Relaxed structures from a DFT study of an interstitial O2 molecule in amorphous In-Zn oxide (In:Zn = 2:1)

They can include metastable forms and reference structures, such as a clean host or a free molecule. Learned potentials proposed many of the starting structures, and made any amorphous part.

A periodic cell (In48O98Zn24, net moment 2 μB), relaxed in r2SCAN:
170
Lattice="13.0218 0 0 0 13.0218 0 0 0 13.0218" pbc="T T T"
O 3.686 4.806 0.225
In 0.004 7.622 0.261
O 2.746 1.094 0.357
O 2.169 7.671 0.401
O 10.907 8.083 0.576
O 2.479 10.973 0.633
O 5.237 2.015 0.738
Zn 12.875 4.613 0.747
Zn 10.327 6.191 0.689
Zn 3.233 9.269 0.903
O 0.345 12.886 0.928
In 7.101 2.883 0.956
O 10.933 4.185 1.049
In 5.695 5.932 1
Zn 7.18 8.847 0.969
In 3.298 2.973 1.133
O 6.352 12.273 1.07
O 1.047 3.219 1.22
O 5.16 9.399 1.301
O 7.511 6.992 1.414
O 10.195 0.105 1.472
O 11.608 10.443 1.483
In 8.391 11.897 1.475
O 0.35 6.263 1.867
In 2.319 12.621 1.869
O 8.463 9.898 2.185
In 2.357 6.764 2.367
In 12.052 12.208 2.387
O 8.446 2.776 2.545
In 10.535 8.937 2.461
O 6.224 4.376 2.56
O 4.426 6.627 2.639
O 10.376 6.376 2.669
O 2.664 8.873 2.869
O 3.06 3.899 2.985
Zn 9.483 1.069 3.087
In 10.341 4.119 3.053
In 5.741 12.583 3.11
O 3.741 0.077 3.231
In 8.352 6.788 3.336
In 4.821 8.752 3.293
O 0.992 11.683 3.341
O 7.88 12.905 3.35
O 12.307 8.579 3.659
O 1.031 1.411 3.797
In 1.241 3.485 3.847
In 12.493 6.473 3.791
In 4.641 4.822 3.865
O 5.764 10.602 3.887
O 12.344 4.39 4.008
O 6.765 8.002 3.992
In 1.061 9.751 3.995
O 10.518 2.358 4.146
O 11.193 12.878 4.065
In 7.362 3.391 4.242
O 1.645 6.384 4.286
O 9.495 8.528 4.263
In 7.806 9.942 4.311
O 8.754 4.983 4.359
Zn 12.274 1.425 4.494
Zn 2.305 0.075 4.677
O 5.454 3.378 5.28
O 5.76 12.863 5.313
O 4.324 8.742 5.424
O 4.715 6.073 5.514
O 8.953 11.284 5.453
Zn 10.886 11.78 5.619
Zn 7.753 12.998 5.57
O 8.028 2.025 5.686
O 11.413 6.532 5.654
In 11.128 8.652 5.671
O 1.506 4.088 5.84
In 2.772 7.248 5.827
O 1.467 8.871 5.787
O 12.247 10.423 5.822
Zn 4.955 1.516 5.93
In 4.8 10.883 5.864
O 2.732 11.513 5.936
In 6.15 7.714 6.007
O 3.046 1.23 6.122
Zn 9.559 5.861 6.084
In 10.111 2.237 6.249
O 12.324 2.343 6.28
O 6.794 9.757 6.41
In 12.532 4.52 6.454
O 7.869 6.641 6.514
O 10.717 0.245 6.839
Zn 2.094 2.66 6.939
O 10.415 4.292 6.907
In 4.833 4.748 7.123
In 1.034 10.412 7.134
O 9.86 8.929 7.312
O 0.595 7.074 7.422
Zn 12.646 0.874 7.454
Zn 7.328 2.604 7.543
O 12.709 7.88 7.525
In 8.473 10.582 7.46
Zn 2.817 12.839 7.466
O 7.906 12.674 7.6
O 3.088 6.162 7.651
O 5.763 1.504 7.753
O 0.869 12.448 7.846
O 4.815 11.103 8.016
O 3.649 3.401 8.113
O 6.641 4.414 8.09
O 5.626 7.563 8.1
O 9.137 2.244 8.221
O 0.206 4.956 8.408
In 7.409 6.367 8.538
O 2.356 9.392 8.626
Zn 5.807 9.455 8.598
In 9.727 0.195 8.727
O 1.251 2.25 8.659
In 6.135 12.651 8.77
In 9.702 4.147 8.948
O 12.637 10.251 8.9
O 9.448 6.207 9.065
In 3.575 7.562 9.108
In 10.845 9.168 9.1
O 9.808 11.075 9.113
O 3.594 0.059 9.219
In 2.204 4.55 9.159
O 11.731 0.835 9.278
Zn 4.804 2.18 9.261
O 7.1 10.678 9.305
In 12.943 12.193 9.81
In 3.555 10.976 9.918
Zn 2.412 1.372 10.015
O 12.078 7.707 10.02
In 12.729 2.514 10.148
In 0.819 8.98 10.145
O 4.584 9.05 10.221
O 11.249 4.016 10.327
O 3.899 5.409 10.28
In 12.632 5.716 10.326
O 1.849 7.156 10.437
O 6.17 0.969 10.474
O 8.431 3.619 10.567
O 7.275 6.929 10.575
O 8.993 0.176 10.698
O 1.583 11.045 10.673
Zn 9.361 7.119 10.842
Zn 7.852 1.782 10.936
O 1.034 4.089 10.873
O 9.741 9.029 10.949
In 8.402 10.799 10.876
O 3.891 2.403 10.983
O 0.896 0.832 11.055
Zn 7.594 5.185 11.412
Zn 6.016 8.23 11.353
Zn 4.67 4.097 11.576
O 4.584 11.78 11.623
O 11.863 11.794 11.672
In 3.092 6.426 11.991
In 4.72 0.748 12.15
O 11.631 1.983 12.164
In 10.109 3.583 12.173
O 9.39 5.66 12.159
O 0.022 9.346 12.166
O 7.011 9.695 12.217
In 10.341 0.284 12.347
O 12.404 5.894 12.389
O 4.947 7.183 12.546
In 10.951 9.944 12.489
O 6.359 4.397 12.624
In 0.772 11.29 12.578
O 9.314 11.334 12.671
O 8.655 2.07 12.767
In 0.613 1.669 12.953
Zn 5.548 10.845 12.984

A periodic cell (In48O98Zn24, net moment 2 μB), relaxed in HSE06:
170
Lattice="13.0218 0 0 0 13.0218 0 0 0 13.0218" pbc="T T T"
O 3.666 4.808 0.225
In 0.017 7.608 0.242
O 2.729 1.096 0.379
O 2.173 7.674 0.41
O 10.931 8.073 0.577
O 2.458 10.972 0.636
O 5.218 2.031 0.694
Zn 10.32 6.19 0.688
Zn 12.864 4.621 0.772
Zn 3.231 9.282 0.927
O 0.333 12.868 0.926
In 7.073 2.892 0.953
In 5.687 5.933 1.011
Zn 7.168 8.852 0.983
In 3.275 2.978 1.129
O 10.918 4.194 1.052
O 6.388 12.251 1.099
O 1.04 3.213 1.192
O 5.157 9.413 1.323
O 7.49 6.992 1.435
O 10.187 0.096 1.451
O 11.558 10.437 1.495
In 8.416 11.875 1.481
O 0.352 6.286 1.875
In 2.308 12.608 1.869
O 8.469 9.889 2.194
In 2.35 6.796 2.375
In 12.048 12.187 2.381
O 8.409 2.778 2.542
In 10.544 8.903 2.462
O 6.201 4.378 2.563
O 4.41 6.622 2.642
O 10.358 6.382 2.669
O 2.675 8.879 2.891
O 3.057 3.858 3
Zn 9.468 1.083 3.056
In 10.343 4.128 3.057
In 5.758 12.548 3.115
O 3.754 0.028 3.208
In 8.345 6.788 3.336
In 4.834 8.749 3.303
O 0.976 11.65 3.314
O 7.893 12.884 3.356
O 12.311 8.57 3.664
O 1.036 1.409 3.807
In 12.51 6.471 3.807
In 1.239 3.47 3.862
In 4.625 4.816 3.86
O 5.783 10.587 3.912
O 12.354 4.394 3.975
O 6.773 8.001 4.009
In 1.056 9.743 4.002
O 11.204 12.87 4.048
O 10.505 2.364 4.13
In 7.358 3.401 4.237
O 8.747 4.987 4.346
O 1.656 6.413 4.291
O 9.497 8.524 4.255
In 7.817 9.935 4.314
Zn 12.266 1.418 4.488
Zn 2.355 0.096 4.675
O 5.458 3.385 5.271
O 5.764 12.86 5.302
O 4.348 8.741 5.426
O 4.71 6.062 5.51
O 8.96 11.257 5.462
Zn 10.897 11.792 5.619
Zn 7.759 12.994 5.562
O 8.032 2.04 5.676
O 11.415 6.542 5.65
In 11.102 8.654 5.665
O 1.48 4.089 5.836
In 2.8 7.27 5.811
O 1.499 8.896 5.793
O 12.237 10.401 5.835
Zn 4.966 1.515 5.925
In 4.813 10.89 5.874
O 2.761 11.525 5.935
In 6.161 7.715 6.018
O 3.055 1.249 6.132
Zn 9.56 5.852 6.089
In 10.109 2.232 6.24
O 12.305 2.342 6.264
O 6.8 9.754 6.436
In 12.526 4.494 6.477
O 7.866 6.637 6.524
O 10.719 0.256 6.843
O 10.42 4.282 6.911
Zn 2.089 2.676 6.953
In 4.814 4.749 7.116
In 1.036 10.419 7.133
O 9.876 8.934 7.33
O 0.604 7.101 7.397
Zn 12.668 0.912 7.494
Zn 7.326 2.612 7.529
O 12.73 7.878 7.503
In 8.486 10.581 7.464
Zn 2.805 12.846 7.466
O 7.921 12.669 7.597
O 3.101 6.209 7.651
O 5.765 1.503 7.753
O 0.861 12.421 7.842
O 4.832 11.141 8.023
O 3.608 3.436 8.126
O 6.611 4.421 8.073
O 5.636 7.577 8.101
O 9.138 2.243 8.209
O 0.216 4.967 8.401
In 7.393 6.351 8.535
O 1.174 2.165 8.609
O 2.357 9.419 8.63
Zn 5.821 9.483 8.585
In 9.735 0.193 8.726
In 6.169 12.659 8.767
O 12.645 10.243 8.915
In 9.699 4.126 8.954
O 9.424 6.171 9.057
In 3.584 7.614 9.096
In 10.861 9.176 9.108
O 9.808 11.072 9.116
O 3.565 0.071 9.229
Zn 4.776 2.157 9.241
In 2.211 4.638 9.162
O 11.726 0.812 9.302
O 7.119 10.695 9.314
In 12.95 12.185 9.808
In 3.561 11.002 9.927
Zn 2.374 1.393 10.002
O 12.106 7.692 9.992
In 0.825 8.983 10.149
In 12.724 2.503 10.152
O 4.6 9.082 10.207
O 11.243 3.994 10.328
O 3.896 5.423 10.297
In 12.605 5.692 10.312
O 1.907 7.204 10.442
O 6.168 0.954 10.467
O 8.428 3.61 10.56
O 7.273 6.915 10.563
O 9.019 0.188 10.701
O 1.587 11.048 10.677
O 1.032 4.074 10.817
Zn 9.346 7.106 10.822
Zn 7.852 1.769 10.95
O 9.763 9.018 10.947
In 8.418 10.773 10.876
O 3.88 2.399 10.964
O 0.879 0.843 11.067
Zn 6.018 8.226 11.347
Zn 7.599 5.171 11.419
Zn 4.644 4.096 11.59
O 4.563 11.797 11.648
O 11.873 11.777 11.674
In 3.116 6.452 11.999
In 4.692 0.764 12.124
O 11.617 1.976 12.178
In 10.096 3.57 12.181
O 9.4 5.649 12.151
O 0.022 9.341 12.171
O 7.014 9.69 12.218
In 10.361 0.259 12.333
O 12.453 5.883 12.371
In 10.957 9.934 12.499
O 6.348 4.414 12.634
O 4.959 7.19 12.563
In 0.773 11.283 12.571
O 9.321 11.319 12.658
O 8.627 2.103 12.777
In 0.598 1.65 12.966
Zn 5.572 10.863 12.984

A periodic cell (In48O98Zn24, charge -1, net moment 1 μB), relaxed in r2SCAN:
170
Lattice="13.0218 0 0 0 13.0218 0 0 0 13.0218" pbc="T T T"
In 0.016 7.623 0.242
O 3.7 4.807 0.261
O 2.755 1.091 0.35
O 2.181 7.689 0.39
O 10.922 8.088 0.588
O 2.481 10.979 0.612
O 5.234 2.021 0.728
Zn 10.328 6.197 0.684
Zn 12.881 4.61 0.761
Zn 3.261 9.284 0.884
O 0.345 12.896 0.9
In 7.102 2.866 0.961
O 10.936 4.181 1.043
In 5.704 5.924 1.03
Zn 7.179 8.852 0.989
O 6.36 12.279 1.071
In 3.291 2.966 1.162
O 1.063 3.215 1.193
O 5.178 9.421 1.319
O 7.516 6.994 1.426
O 10.197 0.114 1.469
O 11.611 10.45 1.49
In 8.399 11.898 1.481
O 0.365 6.274 1.844
In 2.313 12.622 1.858
O 8.468 9.901 2.2
In 2.361 6.794 2.367
In 12.055 12.232 2.371
O 8.443 2.769 2.546
In 10.555 8.945 2.486
O 6.199 4.358 2.577
O 10.369 6.372 2.651
O 4.427 6.63 2.653
O 2.679 8.898 2.829
O 3.059 3.866 3.023
Zn 9.494 1.067 3.103
In 10.344 4.121 3.051
In 5.745 12.584 3.117
O 3.75 0.115 3.198
In 8.367 6.805 3.347
In 4.813 8.757 3.315
O 0.978 11.697 3.301
O 7.885 12.915 3.346
O 12.328 8.56 3.66
O 1.033 1.422 3.817
In 12.49 6.461 3.766
In 1.242 3.495 3.91
O 12.359 4.384 3.928
In 4.623 4.832 3.89
In 1.056 9.766 3.933
O 5.769 10.607 3.899
O 6.766 7.998 4.005
O 11.201 12.89 4.061
O 10.513 2.369 4.157
In 7.35 3.381 4.242
O 8.732 4.974 4.338
O 1.637 6.413 4.269
O 9.509 8.531 4.281
In 7.811 9.933 4.332
Zn 12.274 1.439 4.527
Zn 2.349 0.131 4.677
O 5.453 3.382 5.302
O 5.766 12.886 5.31
O 4.325 8.724 5.439
O 4.66 6.064 5.546
O 11.282 6.454 5.546
O 8.939 11.304 5.459
Zn 10.881 11.784 5.616
Zn 7.753 13.015 5.58
O 8.044 2.041 5.699
O 1.639 9.033 5.707
In 11.151 8.568 5.752
O 12.197 10.396 5.816
Zn 4.936 1.516 5.943
O 1.493 4.167 5.875
In 2.665 7.238 5.909
In 4.786 10.874 5.871
O 2.791 11.602 5.906
In 6.116 7.701 6.018
O 3.025 1.307 6.138
Zn 9.487 5.816 6.074
In 10.139 2.271 6.268
O 12.337 2.408 6.287
O 6.794 9.748 6.417
In 12.536 4.693 6.517
O 7.801 6.578 6.52
O 10.73 0.266 6.828
O 0.519 6.927 6.905
Zn 2.045 2.722 6.973
O 10.414 4.315 6.952
In 4.814 4.724 7.138
In 0.949 10.335 7.141
O 12.846 7.987 7.284
O 9.791 8.892 7.322
Zn 2.767 12.859 7.449
Zn 12.686 0.921 7.463
Zn 7.329 2.598 7.548
In 8.467 10.584 7.462
O 7.896 12.68 7.61
O 3.123 6.149 7.718
O 5.755 1.511 7.762
O 0.838 12.39 7.808
O 4.823 11.084 8.03
O 6.609 4.392 8.133
O 5.632 7.579 8.128
O 9.135 2.244 8.234
O 3.607 3.407 8.164
O 0.233 4.883 8.489
O 1.192 2.105 8.61
In 7.381 6.351 8.558
O 2.363 9.368 8.626
Zn 5.825 9.46 8.618
In 9.732 0.189 8.715
In 6.121 12.653 8.776
O 12.607 10.236 8.916
In 9.691 4.147 8.971
O 9.421 6.206 9.079
In 3.594 7.588 9.125
In 10.842 9.115 9.069
O 9.817 11.064 9.097
O 3.59 0.055 9.197
In 2.237 4.635 9.221
O 11.717 0.826 9.284
Zn 4.799 2.189 9.269
O 7.104 10.692 9.322
In 12.932 12.181 9.785
In 3.547 10.978 9.903
Zn 2.405 1.366 10.001
O 12.081 7.671 9.98
In 12.734 2.514 10.117
In 0.805 8.933 10.099
O 11.242 4.004 10.342
O 3.949 5.406 10.338
In 12.632 5.694 10.333
O 4.59 9.062 10.253
O 1.865 7.114 10.442
O 6.167 0.969 10.481
O 8.422 3.613 10.584
O 7.265 6.925 10.596
O 1.577 11.027 10.643
O 8.996 0.161 10.695
Zn 9.348 7.123 10.85
Zn 7.854 1.768 10.94
O 1.063 4.018 10.9
O 9.755 9.025 10.944
In 8.428 10.804 10.872
O 0.899 0.8 11.046
O 3.882 2.392 10.989
Zn 7.593 5.183 11.429
Zn 6.024 8.237 11.377
Zn 4.675 4.067 11.62
O 4.584 11.777 11.617
O 11.861 11.785 11.664
In 3.124 6.433 12.017
O 0.027 9.339 12.139
In 4.707 0.743 12.154
O 11.632 1.975 12.157
In 10.112 3.571 12.182
O 9.394 5.658 12.159
O 7.03 9.699 12.227
In 10.354 0.275 12.34
O 12.417 5.886 12.385
In 10.962 9.939 12.491
In 0.781 11.296 12.545
O 6.37 4.394 12.649
O 4.965 7.201 12.59
O 9.325 11.329 12.678
O 8.656 2.056 12.77
In 0.629 1.681 12.918
Zn 5.565 10.854 12.977

A periodic cell (In48O98Zn24, charge -1, net moment 1 μB), relaxed in HSE06:
170
Lattice="13.0218 0 0 0 13.0218 0 0 0 13.0218" pbc="T T T"
In 0.031 7.612 0.233
O 3.684 4.803 0.262
O 2.739 1.093 0.366
O 2.189 7.688 0.402
O 10.947 8.081 0.592
O 2.465 10.98 0.614
O 5.218 2.034 0.684
Zn 10.338 6.194 0.675
Zn 12.87 4.618 0.798
Zn 3.257 9.296 0.908
O 0.335 12.882 0.898
In 7.077 2.873 0.957
O 10.919 4.183 1.039
In 5.695 5.922 1.037
Zn 7.166 8.856 1.001
O 6.398 12.255 1.099
In 3.272 2.967 1.16
O 1.06 3.209 1.162
O 5.175 9.429 1.338
O 10.192 0.103 1.449
O 7.492 6.993 1.443
O 11.556 10.444 1.507
In 8.425 11.872 1.491
O 0.375 6.299 1.854
In 2.305 12.61 1.857
O 8.476 9.887 2.211
In 2.361 6.822 2.378
In 12.049 12.212 2.364
O 8.408 2.772 2.541
In 10.57 8.906 2.494
O 6.179 4.36 2.578
O 10.354 6.377 2.646
O 4.417 6.625 2.656
O 2.692 8.904 2.851
O 3.057 3.837 3.035
In 10.345 4.13 3.046
Zn 9.484 1.082 3.074
In 5.766 12.554 3.12
O 3.772 0.089 3.159
In 8.362 6.804 3.339
In 4.828 8.754 3.323
O 0.959 11.658 3.26
O 7.903 12.896 3.348
O 12.339 8.549 3.675
O 1.041 1.421 3.828
O 12.375 4.384 3.84
In 12.517 6.455 3.783
In 1.238 3.481 3.916
In 4.612 4.826 3.886
In 1.062 9.762 3.948
O 5.791 10.593 3.918
O 6.776 7.996 4.02
O 11.213 12.889 4.044
O 10.502 2.38 4.143
In 7.348 3.39 4.235
O 8.727 4.978 4.323
O 1.653 6.447 4.28
O 9.516 8.518 4.28
In 7.824 9.919 4.335
Zn 12.268 1.44 4.52
Zn 2.42 0.172 4.667
O 5.464 3.391 5.291
O 5.778 12.891 5.291
O 4.347 8.722 5.438
O 4.659 6.056 5.54
O 11.301 6.438 5.549
O 8.939 11.277 5.467
Zn 10.879 11.79 5.604
Zn 7.761 13.011 5.572
O 8.049 2.056 5.69
O 1.675 9.082 5.724
In 11.134 8.556 5.754
O 12.172 10.377 5.834
Zn 4.953 1.521 5.941
O 1.444 4.163 5.867
In 2.686 7.276 5.903
In 4.808 10.881 5.875
O 2.852 11.637 5.872
In 6.126 7.7 6.026
Zn 9.488 5.8 6.071
O 3.04 1.334 6.152
In 10.135 2.267 6.259
O 12.315 2.406 6.279
O 6.8 9.744 6.437
O 7.806 6.583 6.527
In 12.525 4.681 6.552
O 10.723 0.27 6.827
O 0.526 6.972 6.878
Zn 2.037 2.736 6.98
O 10.414 4.305 6.96
In 4.8 4.742 7.137
In 0.904 10.316 7.164
O 12.855 8.002 7.254
O 9.811 8.891 7.342
Zn 2.759 12.85 7.433
Zn 12.674 0.921 7.476
Zn 7.328 2.609 7.535
In 8.479 10.577 7.466
O 7.912 12.67 7.608
O 3.129 6.195 7.715
O 5.765 1.503 7.763
O 0.83 12.363 7.802
O 4.839 11.118 8.037
O 6.588 4.404 8.113
O 5.639 7.586 8.127
O 9.136 2.241 8.223
O 3.583 3.443 8.163
O 0.245 4.933 8.486
O 1.147 2.093 8.591
In 7.371 6.342 8.553
O 2.351 9.392 8.641
Zn 5.831 9.48 8.605
In 9.736 0.184 8.714
In 6.155 12.654 8.774
O 12.605 10.232 8.948
In 9.686 4.128 8.977
O 9.4 6.174 9.076
In 3.588 7.63 9.119
In 10.852 9.116 9.084
O 9.814 11.058 9.1
O 3.552 0.06 9.199
Zn 4.77 2.166 9.241
In 2.235 4.682 9.229
O 11.717 0.804 9.296
O 7.121 10.697 9.328
In 12.943 12.178 9.791
In 3.548 11 9.91
Zn 2.374 1.381 9.988
O 12.103 7.663 9.973
In 12.725 2.501 10.128
In 0.809 8.937 10.119
O 4.598 9.085 10.236
O 11.238 3.987 10.34
In 12.609 5.678 10.335
O 3.932 5.407 10.353
O 6.166 0.946 10.474
O 1.911 7.163 10.461
O 8.42 3.602 10.578
O 7.261 6.911 10.583
O 9.021 0.169 10.697
O 1.578 11.037 10.653
Zn 9.33 7.111 10.836
O 1.048 4.018 10.861
O 9.772 9.014 10.948
In 8.44 10.778 10.871
Zn 7.853 1.751 10.952
O 3.877 2.386 10.965
O 0.881 0.816 11.052
Zn 7.597 5.169 11.434
Zn 6.022 8.231 11.37
Zn 4.652 4.063 11.632
O 4.564 11.791 11.637
O 11.87 11.77 11.671
In 3.142 6.447 12.027
In 4.68 0.756 12.127
O 11.617 1.965 12.166
In 10.098 3.557 12.186
O 9.401 5.647 12.152
O 0.027 9.337 12.155
O 7.03 9.692 12.226
In 10.369 0.252 12.33
O 12.446 5.881 12.384
In 10.965 9.93 12.506
In 0.78 11.289 12.546
O 4.974 7.199 12.6
O 6.36 4.407 12.656
O 9.328 11.314 12.666
O 8.63 2.084 12.777
In 0.613 1.663 12.93
Zn 5.588 10.87 12.977

A periodic cell (In48O98Zn24, charge -2), relaxed in r2SCAN:
170
Lattice="13.0218 0 0 0 13.0218 0 0 0 13.0218" pbc="T T T"
Zn 5.682 10.87 0.109
O 3.615 4.905 0.185
In 0.01 7.545 0.244
O 2.663 1.159 0.319
O 2.222 7.675 0.406
O 10.912 7.954 0.584
O 5.068 2.064 0.683
Zn 12.802 4.634 0.75
O 2.312 10.772 0.774
O 0.362 12.827 0.828
Zn 9.725 6.342 0.913
Zn 7.304 8.68 0.925
In 6.958 2.764 1.004
In 3.204 3.066 1.05
In 5.894 5.947 0.983
Zn 3.332 9.218 0.974
O 6.552 12.339 1.045
O 10.859 4.311 1.11
O 0.967 3.214 1.227
O 5.254 9.344 1.332
In 8.536 11.754 1.285
O 10.253 0.054 1.353
O 7.776 6.879 1.426
O 11.645 10.397 1.367
In 2.44 12.59 1.743
O 0.412 6.225 1.857
O 8.642 9.742 1.988
In 2.492 6.636 2.285
In 12.116 12.144 2.321
O 6.264 4.288 2.451
In 10.668 8.848 2.465
O 4.593 6.622 2.582
O 7.459 1.674 2.758
O 3.058 4.065 2.887
O 10.442 6.478 2.917
O 2.805 8.771 2.941
Zn 9.427 0.805 3.115
In 10.504 4.228 3.147
In 6.011 12.772 3.065
O 1.039 11.741 3.228
O 3.864 13.006 3.156
In 4.963 8.73 3.318
O 8.188 12.232 3.339
O 12.533 8.646 3.565
O 1.084 1.427 3.809
In 1.309 3.49 3.819
In 4.74 4.808 3.821
In 12.663 6.525 3.809
O 5.862 10.642 3.867
O 10.412 2.307 3.965
In 8.006 10.146 4.042
O 11.187 12.845 3.975
O 12.426 4.418 4.061
O 8.685 4.71 4.07
In 8.628 6.815 4.099
O 6.956 8.135 4.067
In 1.383 9.888 4.051
In 7.323 3.168 4.191
O 1.765 6.295 4.219
Zn 12.274 1.395 4.393
O 9.74 8.755 4.352
Zn 2.356 0.021 4.599
O 5.46 3.34 5.208
O 5.891 12.958 5.228
O 4.78 6.107 5.423
O 4.32 8.753 5.415
O 2.617 11.216 5.512
In 11.678 8.757 5.605
O 8.966 11.229 5.615
Zn 10.887 11.815 5.597
O 8.096 1.914 5.711
In 4.803 10.961 5.698
O 1.599 3.991 5.817
O 11.764 6.618 5.786
In 2.747 7.277 5.763
O 1.159 8.678 5.8
O 12.425 10.677 5.767
Zn 4.988 1.541 5.901
Zn 7.768 12.926 5.857
In 6.186 7.812 6.047
O 3.132 1.004 6.194
In 10.162 2.283 6.182
O 12.333 2.296 6.169
O 8.12 6.742 6.263
In 12.633 4.524 6.428
O 6.562 9.807 6.735
O 10.697 0.259 6.808
Zn 2.26 2.582 6.883
O 10.526 4.341 6.878
Zn 10.077 6.548 6.933
In 1.119 10.416 7.095
In 4.877 5.021 7.203
O 10.304 8.712 7.17
Zn 12.784 0.893 7.43
In 8.549 10.257 7.385
Zn 7.39 2.672 7.471
O 2.976 6.215 7.566
O 5.761 1.657 7.743
O 4.629 11.497 7.729
Zn 3.036 12.74 7.679
O 7.828 12.478 7.784
O 5.537 7.09 7.949
O 1.08 12.429 7.85
O 3.712 3.511 8.048
O 6.74 4.437 8.009
O 9.178 2.202 8.155
O 0.312 5.09 8.3
O 2.301 9.258 8.432
O 1.243 2.151 8.505
In 7.485 6.402 8.465
O 8.237 8.489 8.618
Zn 5.717 9.972 8.584
In 9.728 0.13 8.688
In 6.042 12.931 8.833
In 9.79 4.058 8.888
O 9.582 6.144 8.872
O 12.64 10.3 8.863
In 3.599 7.62 8.982
In 2.248 4.658 9.07
In 10.867 9.153 9.114
O 9.625 10.96 9.094
O 11.793 0.754 9.213
Zn 4.955 2.55 9.294
O 7.285 9.16 9.494
O 3.709 0.074 9.563
O 12.202 7.649 9.701
In 0.086 12.186 9.799
Zn 2.437 1.521 9.961
In 0.862 8.944 10.011
In 12.752 2.478 10.079
O 4.586 9.11 10.092
O 6.197 11.361 10.123
O 3.97 5.469 10.198
In 12.702 5.7 10.224
O 11.32 4.012 10.286
O 1.947 7.179 10.391
In 3.801 11.105 10.403
O 6.159 1.359 10.53
O 8.576 3.604 10.539
O 7.333 6.702 10.547
O 9.099 0.333 10.673
O 1.102 3.999 10.71
O 1.698 10.937 10.708
Zn 9.344 7.054 10.766
In 8.17 10.693 10.775
O 3.812 2.569 10.934
O 9.797 8.914 10.939
O 0.929 0.856 10.988
Zn 7.934 1.838 11.053
Zn 6.145 8.179 11.175
Zn 7.64 5.043 11.425
Zn 4.665 4.204 11.581
O 11.927 11.717 11.588
In 3.197 6.544 11.936
In 4.641 0.895 12.043
O 12.983 9.208 12.044
O 11.642 1.999 12.141
O 9.44 5.67 12.146
In 10.481 0.193 12.237
In 10.173 3.643 12.205
O 4.324 11.901 12.244
O 12.649 5.825 12.27
O 7 9.627 12.274
In 10.909 9.829 12.445
O 9.336 11.288 12.436
O 5.103 7.183 12.486
O 6.338 4.357 12.609
In 0.72 11.107 12.597
In 0.596 1.64 12.927
O 8.639 2.265 12.902
